Relaxed structures from a DFT study of O on Ge's site at the extrinsic stacking fault on (111) in Ge (Fd-3m)

They can include metastable forms, forms that only their symmetry keeps from distorting, and reference structures, such as a clean host or a free molecule. Many lattices were held, and may come from another functional. Learned potentials proposed many of the starting structures, and made any amorphous part.

A periodic cell with the fault and a point defect at one site (167 Ge and 1 O atoms), relaxed in r2SCAN:
168
Lattice="12.0491 -6.9566 0 0 13.9131 0 0 0 22.9983" pbc="T T T"
Ge 12.029 -6.946 2.438
Ge 10.015 -3.462 2.431
Ge 3.998 0.009 2.428
Ge 8.003 0.017 2.449
Ge 12.022 0.013 2.431
Ge 1.989 3.488 2.425
Ge 6.007 3.488 2.428
Ge 3.996 6.967 2.439
Ge 8.01 6.969 2.437
Ge 1.985 10.446 2.437
Ge 6.002 -3.446 2.46
Ge 10.001 3.48 2.461
Ge 12.024 -4.619 3.242
Ge 4.001 2.327 3.231
Ge 1.979 5.809 3.243
Ge 8.007 -4.623 3.258
Ge 1.992 -1.143 3.259
Ge 5.998 -1.121 3.304
Ge 10.012 -1.143 3.256
Ge 7.986 2.322 3.304
Ge 12.024 2.332 3.259
Ge 6.002 5.802 3.26
Ge 10.018 5.808 3.256
Ge 3.995 9.289 3.255
Ge 12.005 -4.606 5.696
Ge 1.992 -1.137 5.723
Ge 10.001 -1.137 5.716
Ge 12.01 2.344 5.719
Ge 3.954 2.354 5.68
Ge 1.958 5.819 5.697
Ge 5.996 5.799 5.723
Ge 10.011 5.814 5.712
Ge 3.986 9.292 5.712
Ge 7.991 9.296 5.717
Ge 5.981 -1.083 5.787
Ge 7.944 2.318 5.787
Ge 10.006 -5.778 6.527
Ge 7.99 -2.292 6.543
Ge 12.004 -2.293 6.536
Ge 1.954 1.199 6.531
Ge 9.996 1.182 6.543
Ge 3.955 4.665 6.532
Ge 12.026 4.669 6.54
Ge 1.974 8.137 6.526
Ge 5.986 8.12 6.539
Ge 3.994 -2.305 6.553
Ge 8.01 4.65 6.553
Ge 5.893 1.236 6.72
Ge 3.982 -2.298 9.031
Ge 8.007 -2.329 9.017
Ge 11.997 -2.29 9.017
Ge 10.038 1.181 9.017
Ge 2.124 1.423 8.983
Ge 3.845 4.401 8.985
Ge 7.998 4.657 9.031
Ge 2 8.124 8.996
Ge 5.969 8.053 9.014
Ge 10.027 8.121 8.997
Ge 0.025 11.674 9.015
Ge 5.982 1.184 9.313
Ge 12.043 -4.619 9.8
Ge 10.008 -1.141 9.844
Ge 2.05 -0.98 9.81
Ge 5.889 5.671 9.811
Ge 1.988 5.793 9.801
Ge 10.028 5.813 9.839
Ge 7.999 9.243 9.834
Ge 0.017 9.318 9.833
Ge 3.999 9.279 9.84
Ge 6.009 -1.204 9.888
Ge 8.066 2.355 9.885
O 4.66 1.948 10.377
Ge 4.261 2.179 12.177
Ge 0.037 2.31 12.248
Ge 2.034 5.77 12.249
Ge 2.03 -1.156 12.263
Ge 6.063 -1.228 12.329
Ge 10.054 -1.167 12.293
Ge 8.112 2.321 12.328
Ge 6.032 5.777 12.263
Ge 10.071 5.784 12.291
Ge 8.072 9.245 12.287
Ge 0.047 9.256 12.286
Ge 4.044 9.256 12.291
Ge 2.138 3.402 12.934
Ge 10.081 -3.49 13.099
Ge 4.057 -0.073 13.126
Ge 0.027 0 13.101
Ge 8.053 -0.012 13.126
Ge 6.109 3.479 13.128
Ge 10.111 3.47 13.133
Ge 0.03 6.927 13.099
Ge 4.029 6.932 13.101
Ge 8.051 6.928 13.096
Ge 2.042 10.432 13.097
Ge 6.065 10.378 13.134
Ge 2.072 3.441 15.473
Ge 10.065 -3.488 15.581
Ge 0.015 -0.006 15.581
Ge 4.036 -0.014 15.601
Ge 8.049 -0.01 15.602
Ge 6.047 3.468 15.603
Ge 10.073 3.471 15.606
Ge 0.02 6.942 15.581
Ge 4.029 6.947 15.581
Ge 8.044 6.941 15.583
Ge 2.028 10.433 15.583
Ge 6.047 10.411 15.607
Ge 8.06 -4.653 16.416
Ge 2.018 -1.166 16.416
Ge 6.043 -1.177 16.419
Ge 10.06 -1.17 16.412
Ge 0.046 2.321 16.369
Ge 4.04 2.306 16.408
Ge 8.059 2.313 16.419
Ge 2.029 5.758 16.369
Ge 6.036 5.793 16.416
Ge 10.058 5.794 16.414
Ge 0.029 9.261 16.416
Ge 4.029 9.263 16.415
Ge 0.019 2.322 18.842
Ge 2.014 5.777 18.842
Ge 8.044 -4.643 18.875
Ge 6.028 -1.167 18.875
Ge 10.047 -1.164 18.872
Ge 4.021 2.315 18.87
Ge 8.04 2.318 18.875
Ge 6.03 5.798 18.876
Ge 10.047 5.797 18.872
Ge 0.01 9.267 18.876
Ge 4.019 9.269 18.873
Ge 2.009 12.748 18.876
Ge 10.059 -5.794 19.682
Ge 8.037 -2.321 19.693
Ge 2.012 1.157 19.688
Ge 6.03 1.156 19.688
Ge 10.045 1.157 19.693
Ge 0.007 4.634 19.683
Ge 4.02 4.635 19.688
Ge 8.038 4.639 19.693
Ge 2.015 8.099 19.683
Ge 6.03 8.119 19.698
Ge -0.001 11.587 19.698
Ge 4.017 11.588 19.693
Ge 10.039 -5.79 22.148
Ge 12.041 -2.315 22.145
Ge 2 1.162 22.149
Ge 6.016 1.163 22.149
Ge 4.008 4.642 22.149
Ge 2.001 8.112 22.148
Ge 8.022 -2.311 22.155
Ge 10.028 1.163 22.155
Ge 8.026 4.645 22.152
Ge 12.033 4.636 22.162
Ge 6.017 8.129 22.162
Ge 4.005 11.596 22.152
Ge 12.041 -6.953 22.975
Ge 6.014 -3.461 22.99
Ge 10.03 -3.47 22.969
Ge 4.008 0.002 22.967
Ge 8.019 0.008 22.981
Ge 12.037 0.004 22.969
Ge 1.998 3.483 22.967
Ge 6.018 3.484 22.967
Ge 10.021 3.478 22.991
Ge 4.009 6.961 22.976
Ge 8.026 6.965 22.972
Ge 1.996 10.436 22.972

A periodic cell with the fault and a point defect at one site (167 Ge and 1 O atoms), relaxed in r2SCAN:
168
Lattice="12.0491 -6.9566 0 0 13.9131 0 0 0 22.9983" pbc="T T T"
Ge 10.061 -3.49 0.022
Ge 0.004 0.005 0
Ge 2.006 3.472 -0.001
Ge 4.026 -0.007 2.448
Ge 8.05 -0.008 2.439
Ge 10.049 3.48 2.442
Ge 4.017 6.947 2.44
Ge 0.002 6.954 2.439
Ge 8.035 6.954 2.439
Ge 6.04 10.423 2.439
Ge 10.081 -3.503 2.5
Ge 0.011 0 2.468
Ge 2.012 3.466 2.468
Ge 6.023 3.466 2.465
Ge 2.018 10.439 2.464
Ge 6.042 -1.169 3.247
Ge 8.048 -4.646 3.275
Ge 10.055 -1.168 3.274
Ge 2.022 -1.146 3.296
Ge 4.009 2.298 3.297
Ge 8.046 2.312 3.258
Ge 2.007 5.793 3.262
Ge 6.029 5.792 3.262
Ge 10.043 5.799 3.264
Ge 0.007 9.272 3.263
Ge 4.03 9.266 3.257
Ge 0.053 2.287 3.374
Ge 8.06 -4.648 5.733
Ge 6.05 -1.174 5.7
Ge 10.063 -1.178 5.733
Ge 8.071 2.312 5.712
Ge 1.999 5.786 5.719
Ge 6.041 5.79 5.719
Ge 10.045 5.808 5.72
Ge 4.041 9.243 5.711
Ge 0.014 9.263 5.721
Ge 4.062 2.306 5.775
Ge 2.041 12.714 5.773
Ge 0.083 2.27 5.889
Ge 8.05 -2.328 6.546
Ge 6.08 1.138 6.53
Ge 10.063 1.147 6.546
Ge 4.019 4.645 6.528
Ge 8.047 4.629 6.54
Ge 12.044 4.63 6.529
Ge 2.024 8.106 6.541
Ge 6.048 8.102 6.545
Ge 4.064 11.555 6.528
Ge 10.054 -5.804 6.601
Ge 0.012 4.629 6.599
Ge 2.162 1.065 6.779
O 2.709 0.744 8.673
Ge 4.048 -2.311 8.995
Ge 8.045 -2.327 9.027
Ge 6.028 1.132 8.997
Ge 10.043 1.197 9.021
Ge 3.919 4.556 8.992
Ge 8.018 4.651 9.018
Ge 1.992 8.122 9.019
Ge 5.992 8.094 9.02
Ge 0.021 11.716 8.993
Ge 10.077 -5.739 9.074
Ge 12.016 -2.374 9.073
Ge 2.107 -0.949 9.676
Ge 3.874 2.127 9.679
Ge 6.045 -1.17 9.84
Ge 10.046 -1.139 9.85
Ge 0.186 2.217 9.78
Ge 8.012 2.339 9.841
Ge 5.961 5.742 9.833
Ge 1.957 5.793 9.838
Ge 10.018 5.845 9.84
Ge 3.992 9.284 9.842
Ge 8.015 9.259 9.85
Ge 0.017 9.353 9.834
Ge 11.98 -4.596 12.222
Ge 1.994 -1.044 12.199
Ge 3.911 2.277 12.199
Ge 6.014 -1.152 12.294
Ge 10.019 -1.136 12.299
Ge 7.999 2.335 12.291
Ge 12.026 2.345 12.285
Ge 1.993 5.797 12.289
Ge 5.99 5.807 12.283
Ge 10.033 5.813 12.291
Ge 3.988 9.299 12.291
Ge 8.002 9.285 12.299
Ge 5.946 3.469 13.04
Ge 1.979 10.509 13.039
Ge 12.024 -6.896 13.096
Ge 10.003 -3.456 13.119
Ge 4.005 0.008 13.122
Ge 8.011 0.019 13.121
Ge 12.039 0.016 13.109
Ge 1.944 3.47 13.097
Ge 10.011 3.498 13.115
Ge 3.984 6.974 13.114
Ge 8.012 6.959 13.109
Ge 5.998 10.445 13.122
Ge 5.979 3.474 15.549
Ge 1.989 10.475 15.549
Ge 12.036 -6.943 15.581
Ge 6.008 -3.469 15.601
Ge 10.015 -3.463 15.597
Ge 4 0.009 15.603
Ge 8.016 0.011 15.601
Ge 12.035 0.016 15.592
Ge 1.988 3.483 15.581
Ge 10.019 3.487 15.595
Ge 3.997 6.971 15.594
Ge 8.012 6.96 15.593
Ge 12.028 -4.625 16.413
Ge 6.012 -1.151 16.428
Ge 1.99 -1.141 16.42
Ge 10.029 -1.145 16.423
Ge 3.991 2.327 16.42
Ge 8.001 2.335 16.403
Ge 12.042 2.34 16.402
Ge 1.993 5.804 16.413
Ge 6.003 5.793 16.401
Ge 10.028 5.809 16.414
Ge 3.988 9.296 16.402
Ge 8.016 9.279 16.424
Ge 12.037 -4.632 18.874
Ge 1.999 -1.152 18.881
Ge 6.02 -1.157 18.89
Ge 10.035 -1.152 18.881
Ge 4.005 2.322 18.881
Ge 8.013 2.329 18.868
Ge 12.045 2.333 18.869
Ge 1.997 5.802 18.878
Ge 6.01 5.793 18.868
Ge 10.031 5.803 18.879
Ge 3.998 9.286 18.868
Ge 8.022 9.276 18.882
Ge 10.035 -5.792 19.705
Ge 4.008 -2.313 19.703
Ge 8.034 -2.319 19.71
Ge 12.042 -2.317 19.704
Ge 1.996 1.167 19.7
Ge 6.015 1.164 19.703
Ge 10.032 1.173 19.684
Ge 4.004 4.639 19.702
Ge 8.021 4.643 19.699
Ge 12.042 4.647 19.703
Ge 1.998 8.124 19.699
Ge 6.009 8.117 19.684
Ge 10.04 1.166 22.148
Ge 6.017 8.112 22.148
Ge 10.043 -5.798 22.169
Ge 4.018 -2.319 22.165
Ge 8.047 -2.328 22.176
Ge 2.006 1.16 22.163
Ge 6.025 1.157 22.165
Ge 0.001 4.635 22.168
Ge 4.01 4.633 22.167
Ge 8.026 4.636 22.165
Ge 2.005 8.122 22.164
Ge 0.001 11.6 22.168
Ge 4.015 0 22.984
Ge 8.041 -0.002 22.977
Ge 12.046 0.002 22.976
Ge 6.017 3.473 22.995
Ge 10.041 3.482 22.98
Ge 4.013 6.954 22.979
Ge 8.029 6.958 22.977
Ge 2.01 10.443 22.995
Ge 6.03 10.428 22.977

A periodic cell with the fault and a point defect at one site (167 Ge and 1 O atoms), relaxed in r2SCAN:
168
Lattice="12.0491 -6.9566 0 0 13.9131 0 0 0 22.9983" pbc="T T T"
Ge 4.023 -0.029 0.005
Ge 2.039 10.444 0.005
O 0.694 13.509 0.276
Ge 0.135 13.834 2.192
Ge 6.047 -3.491 2.434
Ge 10.044 -3.486 2.378
Ge 8.057 -0.008 2.429
Ge 2.024 3.48 2.44
Ge 6.034 3.471 2.433
Ge 10.046 3.463 2.438
Ge 4.035 6.939 2.431
Ge 0.012 6.952 2.433
Ge 8.041 6.959 2.378
Ge 4.064 -0.018 2.453
Ge 2.048 10.403 2.454
Ge 0.013 2.267 3.124
Ge 10.092 5.812 3.124
Ge 8.059 -4.651 3.243
Ge 2.065 -1.191 3.24
Ge 10.062 -1.179 3.241
Ge 6.054 5.791 3.242
Ge 6.066 -1.176 3.263
Ge 4.031 2.309 3.253
Ge 8.04 2.307 3.252
Ge 2.023 5.798 3.253
Ge 4.052 9.249 3.264
Ge 0.016 9.27 3.252
Ge 0.006 2.266 5.627
Ge 10.089 5.818 5.627
Ge 8.042 -4.643 5.702
Ge 2.015 -1.163 5.703
Ge 6.043 -1.165 5.719
Ge 10.05 -1.171 5.699
Ge 4.027 2.314 5.709
Ge 8.044 2.313 5.707
Ge 2.019 5.789 5.708
Ge 6.039 5.795 5.7
Ge 0.009 9.268 5.709
Ge 4.03 9.261 5.719
Ge 10.052 -5.804 6.513
Ge 4.029 -2.326 6.525
Ge 8.048 -2.328 6.539
Ge 10.052 1.149 6.53
Ge 2.014 1.154 6.518
Ge 6.035 1.158 6.536
Ge 0.01 4.602 6.486
Ge 4.031 4.634 6.531
Ge 8.069 4.648 6.485
Ge 2.014 8.108 6.536
Ge 6.041 8.109 6.539
Ge 0.008 11.593 6.518
Ge 10.046 -5.8 9.001
Ge 4.016 -2.318 9.009
Ge 8.037 -2.32 9.02
Ge 2.004 1.16 9.004
Ge 6.026 1.163 9.016
Ge 10.04 1.156 9.013
Ge 0.001 4.622 8.983
Ge 4.019 4.64 9.014
Ge 8.047 4.645 8.982
Ge 12.047 4.642 9.004
Ge 2.006 8.114 9.016
Ge 6.027 8.113 9.02
Ge 8.037 -4.641 9.837
Ge 12.047 -4.64 9.834
Ge 2.006 -1.159 9.831
Ge 6.024 -1.158 9.835
Ge 10.049 -1.164 9.833
Ge 4.012 2.32 9.832
Ge 8.033 2.328 9.832
Ge 12.045 2.322 9.831
Ge 2 5.791 9.832
Ge 6.032 5.791 9.833
Ge 10.041 5.799 9.834
Ge 4.014 9.274 9.835
Ge 8.028 -4.634 12.295
Ge 12.04 -4.632 12.293
Ge 2 -1.154 12.289
Ge 6.016 -1.152 12.291
Ge 10.043 -1.154 12.294
Ge 4.002 2.325 12.289
Ge 8.022 2.331 12.294
Ge 12.038 2.33 12.289
Ge 1.994 5.802 12.294
Ge 6.022 5.794 12.294
Ge 10.032 5.804 12.293
Ge 4.007 9.28 12.291
Ge 12.039 -6.951 13.114
Ge 6.013 -3.471 13.11
Ge 10.033 -3.472 13.122
Ge 4.005 0.008 13.114
Ge 8.027 0.006 13.108
Ge 12.041 0.019 13.131
Ge 1.996 3.483 13.123
Ge 6.005 3.476 13.131
Ge 10.031 3.487 13.123
Ge 4.008 6.958 13.109
Ge 8.024 6.96 13.123
Ge 1.995 10.441 13.114
Ge 12.029 -6.945 15.597
Ge 6.003 -3.466 15.59
Ge 10.024 -3.469 15.606
Ge 3.995 0.013 15.597
Ge 8.017 0.011 15.593
Ge 12.031 0.033 15.624
Ge 1.981 3.488 15.608
Ge 5.988 3.478 15.624
Ge 10.019 3.497 15.608
Ge 3.998 6.964 15.594
Ge 8.016 6.965 15.607
Ge 1.987 10.447 15.597
Ge 8.008 -4.623 16.422
Ge 12.029 -4.632 16.438
Ge 1.99 -1.148 16.414
Ge 6.006 -1.146 16.414
Ge 10.025 -1.144 16.426
Ge 8.011 2.329 16.425
Ge 1.989 5.812 16.425
Ge 6.004 5.804 16.427
Ge 10.027 5.813 16.439
Ge 3.996 9.286 16.414
Ge 3.969 2.316 16.465
Ge 12.028 2.363 16.465
Ge 7.997 -4.618 18.878
Ge 11.983 -4.646 18.899
Ge 1.997 -1.152 18.872
Ge 6.002 -1.141 18.873
Ge 10.027 -1.144 18.887
Ge 8.003 2.338 18.884
Ge 1.976 5.813 18.884
Ge 6.004 5.801 18.887
Ge 10.015 5.858 18.901
Ge 3.99 9.285 18.873
Ge 3.941 2.31 18.951
Ge 12.021 2.389 18.952
Ge 4.005 -2.312 19.7
Ge 8.008 -2.298 19.693
Ge 12.03 -2.319 19.704
Ge 5.991 1.174 19.702
Ge 10.017 1.184 19.705
Ge 3.983 4.648 19.706
Ge 8.024 4.655 19.705
Ge 1.98 8.139 19.702
Ge 5.994 8.127 19.693
Ge 9.974 -5.758 19.777
Ge 1.903 1.118 19.786
Ge 12.034 4.752 19.787
Ge 8.035 -2.297 22.146
Ge 6.004 8.103 22.147
Ge 10.227 -5.902 22.224
Ge 4.037 -2.33 22.162
Ge 11.996 -2.329 22.163
Ge 6.006 1.179 22.157
Ge 10.061 1.234 22.158
Ge 3.958 4.583 22.158
Ge 8.015 4.69 22.164
Ge 1.984 8.125 22.156
Ge 1.877 0.964 22.305
Ge 0.105 11.805 22.308
Ge 9.999 -3.541 22.92
Ge 8.069 7.027 22.92
Ge 6.038 -3.487 22.971
Ge 8.036 0.037 22.972
Ge 12.035 0.002 22.974
Ge 1.918 3.395 22.995
Ge 6.014 3.492 22.974
Ge 10.068 3.596 22.994
Ge 3.985 6.935 22.973

A periodic cell with the fault and a point defect at one site (167 Ge and 1 O atoms), relaxed in r2SCAN:
168
Lattice="12.0491 -6.9566 0 0 13.9131 0 0 0 22.9983" pbc="T T T"
Ge 10.055 -3.509 0.007
Ge 6.014 3.448 0.004
Ge 4.017 -0.032 2.443
Ge 8.045 -0.033 2.437
Ge 10.033 3.447 2.443
Ge 0 6.914 2.43
Ge 4.017 6.915 2.43
Ge 8.022 6.924 2.437
Ge 2.009 10.375 2.416
Ge 6.035 10.403 2.442
Ge 0.001 13.882 2.445
Ge 10.069 -3.532 2.48
Ge 2.008 3.438 2.462
Ge 6.001 3.425 2.476
Ge 6.034 -1.187 3.25
Ge 12.044 2.274 3.243
Ge 4.026 9.23 3.243
Ge 2.01 12.691 3.212
Ge 10.049 -1.202 3.265
Ge 0.039 2.262 3.343
Ge 3.984 2.264 3.333
Ge 8.028 2.281 3.271
Ge 2.009 5.763 3.262
Ge 6.02 5.755 3.263
Ge 10.034 5.771 3.25
Ge 8.041 9.238 3.271
Ge 6.037 -1.185 5.704
Ge 10.053 -1.217 5.724
Ge 12.036 2.248 5.699
Ge 8.031 2.276 5.731
Ge 6.015 5.74 5.722
Ge 2.007 5.753 5.721
Ge 10.029 5.773 5.705
Ge 4.034 9.204 5.697
Ge 8.039 9.234 5.732
Ge 2.01 12.591 5.65
Ge 0.053 2.232 5.84
Ge 3.976 2.237 5.826
Ge 8.035 -2.354 6.539
Ge 10.034 1.103 6.54
Ge 8.033 4.602 6.539
Ge 12.014 4.562 6.494
Ge 2.011 8.079 6.531
Ge 6.037 8.06 6.538
Ge 4.054 11.516 6.496
Ge 6.025 1.121 6.575
Ge 0.015 4.593 6.576
Ge 4.003 4.594 6.57
Ge 10.046 8.079 6.579
Ge 2.028 0.88 6.672
O 2.124 0.388 8.46
Ge 4.067 -2.343 8.963
Ge 8.039 -2.297 9.017
Ge 5.862 1.207 9.046
Ge 10 1.169 9.014
Ge 12.009 4.635 8.96
Ge 0.018 4.657 9.049
Ge 3.992 4.658 9.043
Ge 8.029 4.658 9.016
Ge 6.073 8.122 9.012
Ge 2.01 8.153 9.009
Ge 10.206 -5.741 9.051
Ge 2.025 -1.119 9.54
Ge 8.108 -4.618 9.841
Ge 6.019 -1.124 9.83
Ge 0.301 2.349 9.843
Ge 3.73 2.348 9.842
Ge 7.959 2.338 9.837
Ge 12.032 2.338 9.829
Ge 6.027 5.809 9.85
Ge 10.047 5.838 9.829
Ge 2.006 5.86 9.844
Ge 4.048 9.282 9.832
Ge 10.042 -1.143 9.852
Ge 2.009 -1.013 12.104
Ge 8.043 -4.607 12.29
Ge 6.015 -1.132 12.284
Ge 10.041 -1.117 12.3
Ge 0.006 2.381 12.278
Ge 4 2.376 12.283
Ge 8.019 2.35 12.288
Ge 2.008 5.82 12.298
Ge 6.022 5.839 12.298
Ge 10.053 5.826 12.282
Ge 0.002 9.314 12.278
Ge 4.015 9.313 12.28
Ge 2.008 10.55 13.004
Ge 6.026 -3.449 13.107
Ge 10.037 -3.434 13.117
Ge 8.02 0.031 13.113
Ge 0.008 0.058 13.082
Ge 4.008 0.053 13.086
Ge 6.021 3.522 13.111
Ge 10.038 3.508 13.105
Ge 0.01 6.995 13.117
Ge 4.005 6.994 13.118
Ge 8.043 6.986 13.113
Ge 2.003 3.511 13.16
Ge 2.009 10.486 15.521
Ge 6.029 -3.463 15.588
Ge 10.043 -3.459 15.597
Ge 0.009 0.017 15.572
Ge 4.008 0.017 15.574
Ge 8.03 0.015 15.594
Ge 2.008 3.502 15.623
Ge 6.021 3.496 15.594
Ge 10.037 3.493 15.586
Ge 0.001 6.98 15.596
Ge 4.016 6.979 15.597
Ge 8.036 6.971 15.594
Ge 8.035 -4.623 16.418
Ge 2.009 -1.139 16.413
Ge 6.019 -1.144 16.411
Ge 10.043 -1.14 16.421
Ge -0.001 2.33 16.419
Ge 4.018 2.329 16.42
Ge 8.031 2.334 16.415
Ge 2.009 5.819 16.428
Ge 6.025 5.815 16.419
Ge 10.048 5.812 16.408
Ge 0.015 9.306 16.389
Ge 4.004 9.306 16.39
Ge 8.033 -4.639 18.877
Ge 12.045 -4.645 18.878
Ge 2.008 -1.16 18.875
Ge 6.026 -1.161 18.876
Ge 10.044 -1.16 18.88
Ge 4.02 2.312 18.878
Ge 8.032 2.318 18.875
Ge 2.008 5.796 18.883
Ge 6.021 5.797 18.879
Ge 10.04 5.795 18.874
Ge 0.009 9.284 18.857
Ge 4.007 9.284 18.857
Ge 4.017 -2.319 19.696
Ge 8.038 -2.323 19.702
Ge 2.009 1.157 19.696
Ge 6.028 1.154 19.7
Ge 10.049 1.163 19.684
Ge 0.001 4.629 19.7
Ge 4.016 4.629 19.699
Ge 8.029 4.634 19.701
Ge 2.009 8.115 19.687
Ge 6.017 8.119 19.684
Ge 10.039 8.111 19.701
Ge 0 11.594 19.696
Ge 10.046 1.145 22.148
Ge 2.008 8.092 22.145
Ge 6.019 8.101 22.148
Ge 8.045 -2.342 22.169
Ge 2.008 1.141 22.157
Ge 6.028 1.138 22.161
Ge 0.002 4.611 22.162
Ge 4.015 4.612 22.162
Ge 8.022 4.615 22.168
Ge 12.047 4.62 22.159
Ge 10.039 8.095 22.161
Ge 4.019 11.577 22.159
Ge 4.018 -0.017 22.98
Ge 8.043 -0.019 22.975
Ge 2.009 3.452 22.993
Ge 10.038 3.459 22.98
Ge 0.002 6.932 22.969
Ge 4.017 6.932 22.969
Ge 8.025 6.938 22.975
Ge 2.009 10.406 22.961
Ge 6.03 10.415 22.979
Ge 0.001 13.897 22.981

A periodic cell with the fault and a point defect at one site (167 Ge and 1 O atoms), relaxed in r2SCAN:
168
Lattice="12.0491 -6.9566 0 0 13.9131 0 0 0 22.9983" pbc="T T T"
Ge 0.012 0.016 0.005
Ge 4.008 0.016 0.003
Ge 2.01 10.486 0.052
Ge 6.026 -3.452 2.443
Ge 10.041 -3.435 2.437
Ge 8.019 0.029 2.44
Ge 2.007 3.512 2.393
Ge 6.022 3.522 2.44
Ge 10.04 3.505 2.445
Ge 0.007 6.994 2.436
Ge 4.01 6.993 2.437
Ge 8.046 6.984 2.441
Ge 0.011 0.054 2.472
Ge 4.006 0.054 2.47
Ge 2.01 10.548 2.548
Ge 2.009 5.822 3.249
Ge 8.045 -4.609 3.257
Ge 6.013 -1.135 3.265
Ge 10.04 -1.118 3.25
Ge 8.02 2.349 3.26
Ge 0.011 2.378 3.266
Ge 4.003 2.377 3.268
Ge 6.026 5.838 3.253
Ge 10.054 5.823 3.266
Ge 0.003 9.313 3.271
Ge 4.016 9.312 3.27
Ge 2.01 -1.016 3.449
Ge 8.107 -4.619 5.712
Ge 6.018 -1.125 5.722
Ge 10.04 -1.145 5.702
Ge 3.726 2.347 5.712
Ge 7.958 2.337 5.715
Ge 12.031 2.332 5.724
Ge 0.289 2.353 5.706
Ge 6.028 5.809 5.705
Ge 10.049 5.833 5.723
Ge 2.01 5.859 5.709
Ge 4.046 9.286 5.723
Ge 2.017 -1.117 6.017
Ge 10.204 -5.746 6.503
Ge 8.038 -2.299 6.538
Ge 5.862 1.206 6.507
Ge 9.998 1.165 6.54
Ge 0.021 4.659 6.507
Ge 3.995 4.656 6.509
Ge 8.03 4.656 6.538
Ge 6.071 8.122 6.542
Ge 2.01 8.152 6.547
Ge 4.064 -2.338 6.595
Ge 12.008 4.627 6.594
O 2.064 0.393 7.094
Ge 2.016 0.88 8.885
Ge 8.032 -2.356 9.015
Ge 6.022 1.121 8.979
Ge 10.032 1.102 9.015
Ge 0.014 4.593 8.98
Ge 4.002 4.592 8.982
Ge 8.033 4.6 9.015
Ge 2.009 8.076 9.024
Ge 6.034 8.059 9.015
Ge 10.044 8.078 8.976
Ge 12.013 4.559 9.059
Ge 4.052 11.515 9.059
Ge 0.047 2.232 9.718
Ge 3.972 2.234 9.726
Ge 6.034 -1.187 9.849
Ge 10.05 -1.219 9.83
Ge 8.03 2.275 9.823
Ge 6.015 5.738 9.83
Ge 2.007 5.751 9.832
Ge 10.03 5.77 9.847
Ge 8.037 9.232 9.823
Ge 12.034 2.246 9.856
Ge 4.031 9.203 9.857
Ge 2.007 12.59 9.903
Ge 0.039 2.261 12.211
Ge 3.982 2.262 12.216
Ge 6.032 -1.189 12.298
Ge 10.048 -1.203 12.284
Ge 8.029 2.279 12.28
Ge 12.043 2.272 12.307
Ge 2.009 5.762 12.287
Ge 6.02 5.753 12.284
Ge 10.036 5.768 12.297
Ge 4.026 9.229 12.308
Ge 8.041 9.236 12.279
Ge 2.009 12.689 12.338
Ge 10.069 -3.534 13.072
Ge 4.015 -0.034 13.109
Ge 8.041 -0.036 13.114
Ge 2.008 3.439 13.094
Ge 6 3.423 13.074
Ge 10.033 3.446 13.113
Ge 0 6.913 13.121
Ge 4.018 6.913 13.121
Ge 8.026 6.92 13.114
Ge 2.009 10.373 13.139
Ge 6.034 10.402 13.113
Ge 0.002 13.879 13.109
Ge 10.054 -3.509 15.565
Ge 4.017 -0.019 15.592
Ge 8.037 -0.022 15.594
Ge 6.014 3.448 15.567
Ge 2.009 3.455 15.583
Ge 10.038 3.457 15.597
Ge 0.001 6.933 15.6
Ge 4.018 6.932 15.6
Ge 8.031 6.934 15.594
Ge 2.009 10.402 15.613
Ge 6.029 10.414 15.597
Ge 0.002 13.894 15.592
Ge 6.026 -1.177 16.417
Ge 10.043 -1.188 16.408
Ge 0.005 2.3 16.416
Ge 4.014 2.3 16.416
Ge 8.026 2.3 16.411
Ge 12.046 2.297 16.428
Ge 2.01 5.779 16.423
Ge 6.027 5.769 16.409
Ge 10.043 5.779 16.418
Ge 4.024 9.253 16.428
Ge 8.043 9.257 16.411
Ge 2.01 12.731 16.415
Ge 8.041 -4.643 18.874
Ge 6.021 -1.164 18.88
Ge 10.038 -1.167 18.867
Ge 0.003 2.317 18.877
Ge 4.014 2.317 18.876
Ge 8.026 2.314 18.874
Ge 12.047 2.315 18.888
Ge 2.009 5.803 18.887
Ge 6.03 5.789 18.868
Ge 10.046 5.792 18.881
Ge 4.021 9.272 18.887
Ge 2.009 12.748 18.877
Ge 10.049 -5.8 19.703
Ge 8.033 -2.322 19.695
Ge 12.048 -2.316 19.691
Ge 2.01 1.155 19.696
Ge 6.02 1.157 19.702
Ge 10.036 1.154 19.693
Ge 4.021 4.64 19.691
Ge 8.036 4.634 19.695
Ge 2.01 8.129 19.719
Ge 6.033 8.111 19.693
Ge 0.005 11.592 19.709
Ge 4.015 11.593 19.708
Ge 12.048 -2.297 22.146
Ge 4.02 4.66 22.146
Ge 10.052 -5.785 22.167
Ge 4.014 -2.3 22.175
Ge 8.032 -2.306 22.157
Ge 2.009 1.174 22.157
Ge 6.015 1.172 22.166
Ge 10.036 1.172 22.155
Ge 8.035 4.65 22.158
Ge 6.031 8.128 22.155
Ge 2.009 8.159 22.192
Ge 0.005 11.613 22.176
Ge 2.01 3.504 22.948
Ge 6.027 -3.465 22.98
Ge 10.046 -3.46 22.975
Ge 8.029 0.015 22.979
Ge 6.022 3.496 22.976
Ge 10.041 3.492 22.981
Ge 0 6.979 22.976
Ge 4.019 6.979 22.977
Ge 8.039 6.971 22.979
